Relaxed structures from a DFT study of interstitial F in amorphous InGaZnO4 (cooled at 3 K/ps)

They can include metastable forms and reference structures, such as a clean host or a free molecule. Learned potentials proposed many of the starting structures, and made any amorphous part.

A periodic cell (24 Ga, 24 In, 96 O and 24 Zn atoms), relaxed in r2SCAN:
168
Lattice="12.854 0 0 0 12.854 0 0 0 12.854" pbc="T T T"
O 0.217 7.981 0.014
In 6.012 11.788 0.277
O 12.585 2.347 0.551
O 5.154 2.696 0.647
Zn 1.175 6.305 0.678
O 1.813 12.825 0.751
Ga 11.973 4.065 0.881
Ga 1.872 8.972 0.949
O 10.589 9.989 0.944
In 11.82 11.629 0.892
O 9.961 12.726 1.044
O 10.382 7.168 1.069
O 7.67 10.664 1.095
In 3.699 0.944 1.207
In 5.608 6.133 1.178
O 7.518 6.962 1.244
Ga 11.708 8.546 1.17
O 7.941 2.635 1.388
O 0.48 10.189 1.362
O 2.535 2.768 1.46
Zn 9.784 1.758 1.575
Zn 8.648 4.522 1.641
O 3.658 5.301 1.703
O 3.109 10.179 1.659
O 0.186 5.168 1.838
O 10.488 3.633 1.891
O 4.98 7.983 1.945
O 5.481 0.132 1.985
In 0.875 1.628 2.123
O 1.761 7.519 2.132
In 7.001 8.839 2.091
Zn 9.043 11.035 2.508
In 6.08 2.689 2.564
O 12.655 12.643 2.567
O 6.266 4.813 2.685
In 1.657 11.377 2.788
Zn 3.395 6.793 2.921
Ga 4.199 9.54 3.008
O 2.51 0.482 3.091
Zn 3.014 3.964 3.072
O 11.898 8.266 3.064
O 8.829 8.97 3.144
In 10.075 7.038 3.219
O 8.838 5.366 3.434
O 5.884 10.138 3.351
O 10.408 1.308 3.455
In 0.408 6.499 3.576
Zn 6.119 12.049 3.623
O 4.302 2.67 3.738
O 0.178 2.719 3.807
O 8.042 12.235 3.847
Ga 11.442 12.707 3.941
In 11.114 3.653 3.958
O 10.543 11.062 4.017
Ga 7.14 5.634 4.08
O 2.303 5.407 4.224
O 11.494 5.656 4.242
O 3.632 8.18 4.244
O 3.162 10.714 4.246
O 7.021 2.346 4.343
Ga 3.679 1.08 4.374
O 0.421 10.438 4.447
O 6.855 7.449 4.492
Ga 11.588 9.477 4.548
In 8.707 1.356 4.656
Zn 8.392 8.562 4.998
O 4.888 12.722 5.016
Zn 1.97 9.227 5.086
O 10.285 7.961 5.237
O 1.037 7.554 5.342
Zn 8.934 11.389 5.365
Zn 0.745 1.996 5.459
O 12.304 0.272 5.552
O 10.021 2.951 5.583
In 5.155 8.018 5.612
O 6.524 4.99 5.691
O 2.491 1.325 5.768
Zn 6.264 3.044 5.916
Ga 2.242 6.241 5.899
Ga 3.921 11.341 5.898
O 9.301 0.19 6.266
O 5.13 9.987 6.41
O 11.608 9.961 6.417
In 0.273 11.386 6.44
O 8.524 9.848 6.494
Zn 11.041 1.401 6.567
Zn 10.629 6.704 6.666
O 2.23 10.569 6.667
O 3.743 6.901 6.754
O 4.903 2.619 7.15
O 0.008 2.511 7.203
Ga 3.508 1.497 7.287
O 1.382 5.459 7.344
Ga 6.916 5.817 7.27
O 11.294 5.091 7.441
O 6.317 7.644 7.415
O 7.617 2.717 7.492
Ga 10.174 9.701 7.538
O 3.833 12.511 7.545
In 9.53 3.853 7.591
O 8.704 5.824 7.584
In 6.738 9.904 7.705
Ga 0.023 4.287 7.799
Zn 8.353 0.824 7.871
O 10.192 1.954 8.125
O 6.883 12.024 8.109
O 10.228 8.014 8.272
O 0.525 12.029 8.498
O 2.51 2.294 8.562
O 5.842 5.088 8.613
O 10.117 11.179 8.586
Zn 1.581 6.912 8.654
In 4.665 6.915 8.685
In 2.361 10.802 8.766
Ga 5.223 12.304 8.81
In 6.055 2.904 8.892
In 0.694 1.394 9.002
O 2.005 8.732 9.122
Zn 8.765 7.015 9.244
Zn 2.689 3.995 9.505
O 4.334 10.845 9.541
O 5.122 1.089 9.63
O 0.573 3.925 9.594
O 3.083 5.912 9.626
O 7.485 9.77 9.601
Zn 8.445 11.533 9.65
O 8.573 0.674 9.832
O 9.75 3.784 9.864
O 11.772 1.032 10.047
Ga 9.985 1.909 9.974
Zn 11.263 7.845 9.98
In 11.577 11.577 10.029
O 0.148 6.816 10.089
O 7.112 6.97 10.185
O 4.803 8.2 10.37
O 12.017 9.571 10.391
O 1.992 0.618 10.592
O 6.796 3.458 10.74
Ga 3.724 1.261 10.833
Zn 6.435 5.323 10.788
Ga 0.346 5.18 10.934
O 9.953 6.7 10.861
Ga 6.682 8.696 10.906
O 3.571 3.077 11.019
In 0.959 8.752 10.97
Ga 3.975 9.771 11.142
O 2.179 10.666 11.092
Ga 10.004 4.877 11.262
O 9.685 11.458 11.316
Zn 3.501 6.731 11.414
Zn 11.991 1.361 11.947
O 9.99 1.776 11.934
Ga 1.628 12.238 11.912
O 12.569 12.21 11.896
O 11.739 4.675 11.983
O 1.857 5.328 12.039
O 5.581 10.041 12.03
O 4.963 5.595 12.11
O 8.174 8.558 12.053
O 4.291 0.12 12.205
Ga 9.148 0.134 12.178
O 2.793 8.418 12.176
O 7.341 0.327 12.335
In 6.919 2.333 12.4
O 8.732 5.1 12.596
Zn 9.072 10.111 12.588
In 3.497 4.024 12.848
Ga 8.899 7.008 12.761

A periodic cell (1 F, 24 Ga, 24 In, 96 O and 24 Zn atoms, charge -1), relaxed in r2SCAN:
169
Lattice="12.854 0 0 0 12.854 0 0 0 12.854" pbc="T T T"
O 0.239 7.968 0.036
In 6.006 11.776 0.294
O 12.526 2.357 0.576
O 5.144 2.67 0.605
Zn 1.24 6.276 0.718
O 1.801 12.847 0.744
Ga 11.919 4.089 0.889
O 10.604 9.98 0.921
In 11.829 11.622 0.897
Ga 1.879 8.959 0.975
O 9.964 12.712 1.049
O 10.364 7.173 1.059
O 7.671 10.656 1.086
In 3.687 0.965 1.193
In 5.579 6.169 1.189
O 7.47 7.053 1.189
Ga 11.705 8.527 1.161
O 7.946 2.558 1.35
O 2.524 2.793 1.446
O 0.489 10.195 1.367
Zn 9.79 1.765 1.56
O 3.105 10.203 1.643
Zn 8.519 4.533 1.674
O 3.652 5.313 1.688
O 0.145 5.187 1.832
O 10.429 3.663 1.894
O 5.488 0.176 1.979
O 4.968 8.006 2.011
In 0.868 1.666 2.122
O 1.792 7.503 2.155
In 6.99 8.857 2.167
In 6.09 2.63 2.523
O 6.482 4.737 2.473
Zn 9.05 11.042 2.499
O 12.66 12.661 2.561
In 1.656 11.41 2.776
Zn 3.439 6.798 3.021
Ga 4.171 9.604 3.028
O 2.508 0.529 3.075
Zn 3.034 4.012 3.088
O 11.891 8.265 3.054
O 8.856 9.018 3.148
In 10.055 7.046 3.22
O 5.859 10.22 3.309
O 10.409 1.316 3.442
O 8.78 5.445 3.445
In 0.388 6.504 3.583
Zn 6.131 12.11 3.637
O 4.312 2.689 3.7
O 0.142 2.728 3.807
O 8.059 12.235 3.841
In 11.082 3.674 3.949
Ga 11.45 12.723 3.935
Ga 7.009 5.672 4.043
O 10.565 11.074 4.014
O 2.182 5.374 4.245
O 3.156 10.843 4.222
O 6.973 2.245 4.327
O 11.466 5.666 4.251
F 4.908 5.975 4.266
O 3.533 8.322 4.274
Ga 3.689 1.104 4.36
O 0.427 10.436 4.444
O 6.926 7.522 4.497
In 8.714 1.359 4.648
Ga 11.598 9.476 4.553
Zn 8.439 8.575 5.016
O 4.906 12.768 5.033
Zn 1.949 9.238 5.109
O 10.325 7.986 5.25
O 0.987 7.554 5.368
Zn 8.96 11.389 5.352
O 12.316 0.289 5.543
Zn 0.746 2.027 5.451
In 5.115 7.905 5.537
O 10.011 2.948 5.579
O 6.824 4.895 5.706
O 2.497 1.366 5.75
Zn 6.3 3.028 5.906
Ga 2.2 6.236 5.905
Ga 3.937 11.349 5.88
O 9.321 0.192 6.258
O 5.115 9.952 6.351
O 11.613 9.993 6.422
In 0.283 11.405 6.431
O 8.543 9.869 6.501
Zn 11.048 1.41 6.563
Zn 10.637 6.707 6.675
O 2.23 10.577 6.662
O 3.665 6.947 6.789
O 4.911 2.629 7.128
O 0.014 2.509 7.206
Ga 3.513 1.509 7.271
Ga 6.965 5.818 7.258
O 11.292 5.079 7.436
O 1.377 5.446 7.37
O 6.3 7.613 7.365
O 7.626 2.679 7.503
Ga 10.186 9.715 7.543
O 3.83 12.52 7.53
In 9.516 3.853 7.588
O 8.741 5.842 7.645
In 6.711 9.89 7.647
Ga 0.016 4.281 7.814
Zn 8.357 0.804 7.859
O 10.21 1.965 8.125
O 6.872 12.017 8.079
O 10.245 8.031 8.279
O 0.527 12.036 8.498
O 2.515 2.295 8.555
O 5.858 5.08 8.576
O 10.122 11.189 8.595
Zn 1.6 6.916 8.657
In 4.682 6.902 8.666
In 2.352 10.797 8.761
Ga 5.221 12.306 8.793
In 6.053 2.91 8.877
In 0.697 1.394 9.004
O 1.983 8.741 9.135
Zn 8.771 7.036 9.268
Zn 2.681 3.997 9.505
O 7.456 9.765 9.55
O 4.321 10.859 9.536
O 5.125 1.089 9.623
O 0.566 3.917 9.611
O 3.098 5.908 9.626
Zn 8.432 11.517 9.639
O 8.571 0.66 9.811
O 9.724 3.771 9.876
Ga 9.976 1.898 9.969
Zn 11.272 7.844 9.985
In 11.573 11.576 10.043
O 11.774 1.035 10.054
O 0.154 6.813 10.097
O 7.086 6.97 10.161
O 4.792 8.209 10.347
O 12.017 9.572 10.415
O 1.993 0.621 10.591
O 6.782 3.456 10.732
Ga 3.729 1.258 10.83
Zn 6.452 5.324 10.809
Ga 0.334 5.18 10.949
O 9.961 6.689 10.854
Ga 6.676 8.704 10.882
O 3.566 3.074 11.012
In 0.96 8.747 10.992
Ga 3.971 9.774 11.136
O 2.175 10.666 11.097
Ga 9.973 4.873 11.269
O 9.677 11.451 11.309
Zn 3.509 6.74 11.402
O 9.974 1.755 11.93
Ga 1.632 12.24 11.911
O 12.569 12.215 11.899
Zn 11.981 1.367 11.954
O 11.714 4.667 11.98
O 1.854 5.324 12.037
O 8.222 8.563 11.955
O 5.584 10.04 12.014
O 4.967 5.611 12.107
O 4.276 0.103 12.202
Ga 9.14 0.112 12.192
O 2.803 8.419 12.183
O 7.327 0.291 12.298
In 6.92 2.303 12.371
O 8.692 5.118 12.595
Zn 9.069 10.1 12.594
In 3.512 4.03 12.842
Ga 8.88 7.025 12.758

A periodic cell (1 F, 24 Ga, 24 In, 96 O and 24 Zn atoms, charge -1), relaxed in HSE06:
169
Lattice="12.854 0 0 0 12.854 0 0 0 12.854" pbc="T T T"
In 3.504 4.028 0.004
O 0.232 7.991 0.044
In 6.012 11.775 0.266
O 12.544 2.354 0.574
O 5.146 2.675 0.633
Zn 1.213 6.289 0.711
O 1.819 12.85 0.734
Ga 11.928 4.075 0.892
O 10.611 9.996 0.929
In 11.833 11.626 0.902
Ga 1.874 8.96 0.981
O 9.977 12.723 1.023
O 10.35 7.199 1.066
O 7.658 10.648 1.084
In 3.697 0.96 1.189
In 5.571 6.175 1.192
O 7.44 7.081 1.155
Ga 11.696 8.536 1.169
O 7.937 2.572 1.345
O 0.497 10.21 1.372
O 2.532 2.779 1.45
Zn 9.781 1.759 1.568
Zn 8.536 4.539 1.673
O 3.664 5.302 1.697
O 3.097 10.188 1.663
O 0.141 5.187 1.827
O 5.471 0.124 1.945
O 10.442 3.649 1.905
O 4.966 7.996 2.021
In 0.879 1.655 2.114
O 1.788 7.5 2.153
In 6.981 8.858 2.165
In 6.098 2.68 2.536
O 6.484 4.765 2.481
Zn 9.037 11.027 2.509
O 12.667 12.658 2.558
In 1.662 11.405 2.777
Zn 3.436 6.797 3.027
Ga 4.17 9.596 3.038
O 2.509 0.517 3.07
Zn 3.046 4.01 3.096
O 11.89 8.269 3.056
O 8.84 9.01 3.148
In 10.068 7.051 3.223
O 5.857 10.2 3.317
O 10.401 1.291 3.445
O 8.772 5.482 3.426
In 0.394 6.5 3.579
Zn 6.13 12.096 3.61
O 4.322 2.674 3.686
O 0.137 2.699 3.801
O 8.058 12.232 3.842
In 11.104 3.668 3.948
Ga 11.461 12.716 3.934
O 10.569 11.073 4.021
Ga 7.014 5.691 4.052
O 2.177 5.371 4.25
O 11.474 5.658 4.215
O 3.147 10.834 4.229
Ga 3.692 1.095 4.347
O 6.985 2.249 4.323
F 4.902 5.971 4.287
O 3.54 8.319 4.286
O 0.422 10.44 4.449
O 6.913 7.523 4.526
In 8.715 1.355 4.637
Ga 11.598 9.476 4.552
Zn 8.438 8.573 5.015
O 4.902 12.753 5.007
Zn 1.949 9.239 5.11
O 10.324 7.978 5.246
O 0.991 7.55 5.351
Zn 8.97 11.401 5.355
O 12.315 0.275 5.549
Zn 0.752 2.013 5.455
O 10.017 2.951 5.561
In 5.107 7.902 5.552
O 2.522 1.406 5.738
O 6.839 4.904 5.709
Zn 6.317 3.037 5.911
Ga 2.196 6.238 5.905
Ga 3.943 11.347 5.876
O 9.309 0.209 6.253
O 5.117 9.949 6.361
O 11.612 9.989 6.42
In 0.277 11.393 6.429
Zn 11.041 1.422 6.55
O 8.543 9.874 6.501
Zn 10.624 6.713 6.699
O 2.224 10.586 6.666
O 3.655 6.95 6.798
O 4.927 2.633 7.137
O 0.023 2.504 7.212
Ga 3.523 1.523 7.267
Ga 6.962 5.817 7.266
O 11.292 5.065 7.421
O 1.358 5.457 7.362
O 6.288 7.602 7.373
O 7.634 2.692 7.52
Ga 10.186 9.712 7.54
O 3.843 12.534 7.5
In 9.523 3.856 7.591
In 6.714 9.898 7.639
O 8.736 5.832 7.659
Ga 0.017 4.277 7.815
Zn 8.366 0.819 7.864
O 10.218 1.982 8.122
O 6.861 12.009 8.095
O 10.245 8.035 8.28
O 0.537 12.024 8.485
O 2.508 2.283 8.555
O 5.857 5.078 8.581
O 10.134 11.175 8.6
Zn 1.598 6.909 8.673
In 4.678 6.893 8.664
In 2.337 10.778 8.755
Ga 5.204 12.31 8.781
In 6.061 2.911 8.88
In 0.706 1.359 8.986
O 1.968 8.745 9.144
Zn 8.771 7.02 9.284
Zn 2.663 3.986 9.529
O 7.445 9.755 9.532
O 4.289 10.872 9.523
O 5.104 1.096 9.604
O 0.566 3.943 9.61
O 3.102 5.906 9.624
Zn 8.437 11.507 9.63
O 8.598 0.654 9.807
O 9.731 3.773 9.886
O 11.791 1.019 10.038
Ga 9.993 1.902 9.963
Zn 11.277 7.852 9.984
O 0.159 6.825 10.117
In 11.562 11.572 10.056
O 7.084 6.958 10.182
O 4.79 8.208 10.333
O 12.027 9.581 10.418
O 1.989 0.618 10.589
O 6.752 3.438 10.749
Ga 3.72 1.262 10.823
Zn 6.426 5.314 10.818
O 9.974 6.686 10.847
Ga 6.679 8.7 10.87
O 3.545 3.07 11.038
Ga 0.334 5.188 10.956
In 0.959 8.758 10.999
Ga 3.966 9.771 11.117
O 2.175 10.666 11.102
Ga 9.984 4.878 11.275
O 9.671 11.45 11.306
Zn 3.503 6.739 11.402
Zn 11.988 1.361 11.949
O 9.998 1.751 11.91
O 8.237 8.57 11.932
Ga 1.629 12.239 11.908
O 12.567 12.213 11.907
O 11.721 4.669 11.988
O 1.853 5.328 12.044
O 5.579 10.052 11.987
O 4.953 5.61 12.126
O 4.297 0.135 12.194
Ga 9.149 0.123 12.17
O 2.791 8.422 12.18
O 7.338 0.299 12.297
In 6.889 2.291 12.388
O 8.714 5.136 12.604
Zn 9.07 10.105 12.603
Ga 8.873 7.038 12.758

A periodic cell (24 Ga, 24 In, 96 O and 24 Zn atoms), relaxed in HSE06:
168
Lattice="12.854 0 0 0 12.854 0 0 0 12.854" pbc="T T T"
In 3.488 4.019 0.007
O 0.207 8.002 0.022
In 6.02 11.781 0.25
O 12.604 2.341 0.549
O 5.157 2.701 0.681
Zn 1.153 6.316 0.672
O 1.832 12.824 0.742
Ga 11.988 4.049 0.881
In 11.822 11.636 0.894
Ga 1.861 8.973 0.955
O 10.59 10.008 0.965
O 9.979 12.742 1.005
O 10.364 7.196 1.077
O 7.655 10.646 1.097
In 3.711 0.936 1.204
In 5.587 6.147 1.183
O 7.475 6.999 1.199
Ga 11.699 8.558 1.18
O 7.931 2.655 1.389
O 0.48 10.202 1.366
O 2.542 2.751 1.458
Zn 9.779 1.748 1.579
Zn 8.691 4.52 1.626
O 3.652 5.296 1.701
O 3.094 10.161 1.682
O 0.186 5.165 1.833
O 5.451 0.056 1.949
O 10.508 3.614 1.899
O 4.967 7.977 1.964
In 0.887 1.614 2.113
O 1.747 7.518 2.133
In 6.985 8.839 2.102
Zn 9.032 11.001 2.523
In 6.087 2.761 2.584
O 12.66 12.64 2.563
O 6.227 4.861 2.717
In 1.66 11.373 2.789
Zn 3.379 6.796 2.924
Ga 4.191 9.533 3.024
O 2.507 0.471 3.088
Zn 3.019 3.962 3.07
O 11.894 8.27 3.07
O 8.811 8.957 3.148
In 10.085 7.043 3.222
O 8.818 5.404 3.398
O 5.877 10.116 3.365
O 10.4 1.283 3.457
In 0.409 6.493 3.572
Zn 6.118 12.035 3.599
O 4.306 2.656 3.716
O 0.174 2.689 3.801
O 8.043 12.226 3.845
Ga 11.453 12.699 3.939
In 11.138 3.642 3.955
O 10.548 11.06 4.027
Ga 7.142 5.659 4.09
O 2.298 5.404 4.228
O 11.495 5.644 4.198
O 7.019 2.329 4.342
O 3.634 8.176 4.262
O 3.155 10.71 4.254
Ga 3.684 1.073 4.36
O 6.845 7.454 4.534
Ga 11.591 9.478 4.548
O 0.419 10.442 4.451
In 8.705 1.348 4.639
Zn 8.395 8.558 5.005
O 4.883 12.71 4.993
Zn 1.966 9.228 5.09
O 10.284 7.948 5.236
O 1.038 7.546 5.327
Zn 8.943 11.401 5.368
Zn 0.752 1.982 5.463
O 12.304 0.258 5.556
O 10.023 2.954 5.561
In 5.143 8.021 5.632
O 6.571 4.986 5.702
O 2.519 1.368 5.756
Zn 6.294 3.047 5.931
Ga 2.239 6.241 5.898
Ga 3.926 11.342 5.895
O 9.288 0.21 6.259
O 5.131 9.985 6.419
O 11.61 9.955 6.415
In 0.269 11.375 6.439
O 8.528 9.856 6.496
Zn 11.033 1.413 6.55
Zn 10.612 6.71 6.698
O 2.226 10.579 6.67
O 3.738 6.896 6.761
O 0.017 2.505 7.207
O 4.921 2.627 7.162
Ga 3.521 1.514 7.283
O 1.366 5.469 7.335
Ga 6.919 5.82 7.282
O 11.295 5.074 7.421
O 6.305 7.636 7.424
O 7.627 2.724 7.517
Ga 10.178 9.7 7.535
O 3.846 12.526 7.516
In 9.536 3.855 7.594
O 8.704 5.817 7.606
In 6.742 9.914 7.695
Ga 0.026 4.282 7.798
Zn 8.365 0.835 7.88
O 10.201 1.97 8.12
O 6.876 12.019 8.125
O 10.229 8.021 8.276
O 0.536 12.018 8.486
O 2.504 2.282 8.561
O 5.846 5.087 8.62
O 10.133 11.169 8.589
Zn 1.579 6.905 8.669
In 4.665 6.903 8.685
In 2.347 10.783 8.761
Ga 5.208 12.309 8.797
In 6.063 2.906 8.901
In 0.705 1.359 8.984
O 1.988 8.738 9.13
Zn 8.766 7.006 9.266
Zn 2.672 3.984 9.525
O 4.304 10.86 9.528
O 5.104 1.096 9.611
O 0.575 3.951 9.592
O 3.087 5.91 9.622
O 7.472 9.761 9.581
Zn 8.454 11.519 9.642
O 8.607 0.666 9.834
O 9.759 3.789 9.87
O 11.791 1.016 10.03
Ga 10.006 1.916 9.965
Zn 11.27 7.857 9.982
In 11.569 11.575 10.041
O 0.154 6.828 10.107
O 7.107 6.958 10.205
O 4.798 8.198 10.357
O 12.029 9.583 10.395
O 1.989 0.615 10.591
Ga 3.716 1.265 10.826
O 6.765 3.438 10.764
Zn 6.415 5.312 10.804
Ga 0.347 5.189 10.939
O 9.969 6.697 10.852
Ga 6.686 8.694 10.895
O 3.551 3.074 11.04
In 0.959 8.762 10.977
Ga 3.971 9.767 11.122
O 2.18 10.665 11.097
Ga 10.018 4.884 11.264
O 9.683 11.456 11.312
Zn 3.493 6.729 11.413
Zn 11.997 1.356 11.941
O 10.014 1.78 11.91
Ga 1.626 12.237 11.908
O 12.568 12.208 11.901
O 11.747 4.675 11.99
O 1.855 5.333 12.043
O 8.203 8.568 12.013
O 5.578 10.048 12.002
Ga 9.157 0.15 12.144
O 4.949 5.594 12.129
O 4.315 0.156 12.197
O 2.78 8.421 12.174
O 7.352 0.332 12.338
In 6.886 2.316 12.422
O 8.756 5.123 12.6
Zn 9.073 10.12 12.603
Ga 8.891 7.026 12.761
